Relaxed structures: P63/mmc Mg(0001) on Fd-3m LiGa(111)

13 cells of Mg(0001) on 7 of LiGa(111), with [52-70] along [2-31]; the film is strained by +1.4% and +1.4% in the plane and −0.6% along its normal. The learned potential PET-MAD placed the film on the substrate, for up to three pairs of terminations. DFT then relaxed up to 6 Å on each side of the interface, with the rest of the substrate held and the rest of the film rigid, and the same atoms of each slab alone.

The interface (Ga56Li56Mg65), relaxed in r2SCAN+rVV10:
177
Lattice="-2.1705 11.2783 0 -8.682 -7.5188 0 0 0 40.32" pbc="T T F"
Li -6.514 -3.759 7.269
Li -8.685 0.001 7.269
Li -4.344 0.001 7.269
Li -0.003 0.001 7.269
Li -6.514 3.76 7.269
Li -2.173 3.76 7.269
Li -4.344 7.52 7.269
Ga -8.683 -2.509 8.311
Ga -4.342 -2.509 8.311
Ga -6.513 1.25 8.311
Ga -2.172 1.25 8.311
Ga -8.683 5.01 8.311
Ga -4.342 5.01 8.311
Ga -2.172 8.769 8.311
Ga -8.682 -5.015 9.025
Ga -6.511 -1.256 9.025
Ga -2.17 -1.256 9.025
Ga -8.682 2.504 9.025
Ga -4.341 2.504 9.025
Ga -6.511 6.263 9.025
Ga -2.17 6.263 9.025
Li -6.514 -3.761 10.003
Li -8.685 -0.002 10.003
Li -4.344 -0.002 10.003
Li -0.003 -0.002 10.003
Li -6.514 3.758 10.003
Li -2.173 3.758 10.003
Li -4.344 7.517 10.003
Li -8.687 -2.509 10.955
Li -4.346 -2.509 10.955
Li -6.516 1.25 10.955
Li -2.175 1.251 10.955
Li -8.687 5.01 10.955
Li -4.346 5.01 10.955
Li -2.175 8.769 10.955
Ga -8.683 -5.015 11.834
Ga -6.512 -1.256 11.834
Ga -2.171 -1.256 11.834
Ga -8.683 2.504 11.834
Ga -4.342 2.504 11.834
Ga -6.512 6.263 11.834
Ga -2.171 6.263 11.834
Ga -6.511 -3.759 12.721
Ga -8.682 0 12.721
Ga -4.341 0 12.721
Ga 0 0 12.721
Ga -6.511 3.759 12.721
Ga -2.17 3.759 12.721
Ga -4.341 7.519 12.721
Li -8.682 -2.506 13.607
Li -4.341 -2.506 13.607
Li -6.511 1.253 13.607
Li -2.171 1.253 13.607
Li -8.682 5.013 13.607
Li -4.341 5.013 13.607
Li -2.17 8.772 13.607
Li -8.682 -5.013 14.493
Li -6.511 -1.253 14.493
Li -2.17 -1.253 14.493
Li -8.682 2.506 14.493
Li -4.341 2.506 14.493
Li -6.511 6.266 14.493
Li -2.171 6.266 14.493
Ga -6.511 -3.759 15.379
Ga -8.682 0 15.379
Ga -4.341 0 15.379
Ga 0 0 15.379
Ga -6.511 3.759 15.379
Ga -2.17 3.759 15.379
Ga -4.341 7.519 15.379
Ga -8.678 -2.5 16.297
Ga -4.334 -2.482 16.323
Ga -6.511 1.239 16.276
Ga -2.15 1.248 16.326
Ga -8.691 5.03 16.28
Ga -4.319 5.028 16.279
Ga -2.184 8.773 16.329
Li -8.676 2.517 17.12
Li -4.348 2.51 17.11
Li -6.497 6.263 17.12
Li -8.657 -5.007 17.238
Li -6.52 -1.236 17.23
Li -2.174 6.25 17.239
Li -2.169 -1.248 17.3
Li -6.465 -3.739 18.001
Li -8.717 0.028 18.011
Li -4.334 0.018 18.036
Li -10.847 3.744 18.038
Li -2.173 3.716 18.017
Li -6.516 3.763 18.013
Li -4.351 7.529 18.044
Ga -8.681 -2.508 19.026
Ga -6.523 1.239 18.974
Ga -8.695 5.023 18.983
Ga -4.334 5.01 18.976
Ga -4.323 -2.504 19.116
Ga -2.18 1.226 19.131
Ga -2.189 8.784 19.142
Ga -8.654 2.539 19.792
Ga -4.38 2.527 19.771
Ga -6.518 6.232 19.79
Ga -8.735 -4.954 19.995
Ga -6.52 -1.31 19.973
Ga -2.098 6.289 19.992
Ga -2.18 -1.252 20.175
Li -6.485 -3.866 20.492
Li -8.569 0.093 20.51
Li -2.308 3.797 20.519
Li -4.466 0.1 20.564
Li -10.721 3.834 20.566
Li -6.502 3.764 20.558
Li -4.362 7.354 20.577
Mg -8.646 -2.511 22.281
Mg -4.792 2.662 22.626
Mg -8.244 2.841 22.641
Mg -6.327 5.742 22.642
Mg -7.333 -5.496 22.673
Mg -5.389 -2.658 22.722
Mg -6.702 0.077 22.683
Mg -3.161 5.395 22.709
Mg -10.112 0.34 22.776
Mg -1.67 2.294 22.75
Mg -3.48 -0.203 23.031
Mg -4.484 8.289 23.073
Mg -2.652 10.69 23.08
Mg -7.141 -3.576 25.197
Mg -8.42 -0.726 25.221
Mg -1.576 4.261 25.207
Mg -7.974 4.784 25.247
Mg -6.584 1.905 25.254
Mg -4.794 4.534 25.254
Mg -8.937 -6.144 25.367
Mg -5.296 -0.99 25.355
Mg -3.425 1.686 25.353
Mg -9.731 2.159 25.376
Mg -2.92 7.098 25.379
Mg -6.187 7.391 25.358
Mg -2.109 -1.257 25.491
Mg -7.281 -5.415 27.883
Mg -5.444 -2.812 27.883
Mg -8.617 -2.523 27.883
Mg -3.608 -0.21 27.883
Mg -6.78 0.079 27.883
Mg -9.952 0.369 27.883
Mg -1.771 2.393 27.883
Mg -4.944 2.682 27.883
Mg -8.116 2.971 27.883
Mg -3.107 5.285 27.883
Mg -6.279 5.574 27.883
Mg -4.443 8.177 27.883
Mg -2.606 10.779 27.883
Mg -7.113 -3.583 30.464
Mg -2.104 -1.269 30.464
Mg -5.276 -0.98 30.464
Mg -8.448 -0.691 30.464
Mg -0.267 1.334 30.464
Mg -3.44 1.623 30.464
Mg -6.612 1.912 30.464
Mg -9.784 2.201 30.464
Mg -1.603 4.226 30.464
Mg -4.775 4.515 30.464
Mg -7.948 4.804 30.464
Mg -2.939 7.117 30.464
Mg -6.111 7.407 30.464
Mg -7.281 -5.414 33.062
Mg -5.445 -2.811 33.062
Mg -8.617 -2.522 33.062
Mg -3.608 -0.209 33.062
Mg -6.78 0.08 33.062
Mg -9.953 0.37 33.062
Mg -1.771 2.394 33.062
Mg -4.944 2.683 33.062
Mg -8.116 2.972 33.062
Mg -3.107 5.286 33.062
Mg -6.279 5.575 33.062
Mg -4.443 8.178 33.062
Mg -2.606 10.78 33.062

The strained slab of P63/mmc Mg(0001) alone (Mg65), relaxed in r2SCAN+rVV10:
65
Lattice="-2.1705 11.2783 0 -8.682 -7.5188 0 0 0 24" pbc="T T F"
Mg -7.283 -5.411 6.825
Mg -5.445 -2.808 6.826
Mg -8.618 -2.521 6.825
Mg -3.61 -0.205 6.824
Mg -6.782 0.082 6.826
Mg -9.954 0.371 6.824
Mg -1.774 2.396 6.825
Mg -4.945 2.686 6.823
Mg -8.118 2.976 6.821
Mg -3.11 5.289 6.824
Mg -6.282 5.577 6.825
Mg -4.445 8.18 6.824
Mg -2.607 10.782 6.824
Mg -7.113 -3.582 9.423
Mg -2.106 -1.267 9.423
Mg -5.277 -0.977 9.424
Mg -8.45 -0.69 9.424
Mg -0.272 1.336 9.423
Mg -3.442 1.627 9.424
Mg -6.612 1.914 9.423
Mg -9.783 2.204 9.422
Mg -1.605 4.23 9.421
Mg -4.778 4.517 9.423
Mg -7.952 4.802 9.424
Mg -2.94 7.121 9.423
Mg -6.111 7.407 9.422
Mg -7.28 -5.412 12
Mg -5.444 -2.809 12
Mg -8.616 -2.52 12
Mg -3.607 -0.206 12
Mg -6.779 0.083 12
Mg -9.951 0.372 12
Mg -1.77 2.396 12
Mg -4.943 2.685 12
Mg -8.115 2.975 12
Mg -3.106 5.288 12
Mg -6.278 5.577 12
Mg -4.442 8.18 12
Mg -2.605 10.783 12
Mg -7.112 -3.579 14.581
Mg -2.103 -1.266 14.581
Mg -5.275 -0.977 14.581
Mg -8.448 -0.687 14.581
Mg -0.266 1.337 14.581
Mg -3.439 1.626 14.581
Mg -6.611 1.915 14.581
Mg -9.783 2.204 14.581
Mg -1.602 4.229 14.581
Mg -4.774 4.518 14.581
Mg -7.947 4.807 14.581
Mg -2.938 7.121 14.581
Mg -6.11 7.41 14.581
Mg -7.28 -5.411 17.179
Mg -5.444 -2.808 17.179
Mg -8.616 -2.519 17.179
Mg -3.607 -0.205 17.179
Mg -6.779 0.084 17.179
Mg -9.952 0.373 17.179
Mg -1.77 2.397 17.179
Mg -4.943 2.686 17.179
Mg -8.115 2.976 17.179
Mg -3.106 5.289 17.179
Mg -6.279 5.578 17.179
Mg -4.442 8.181 17.179
Mg -2.605 10.784 17.179
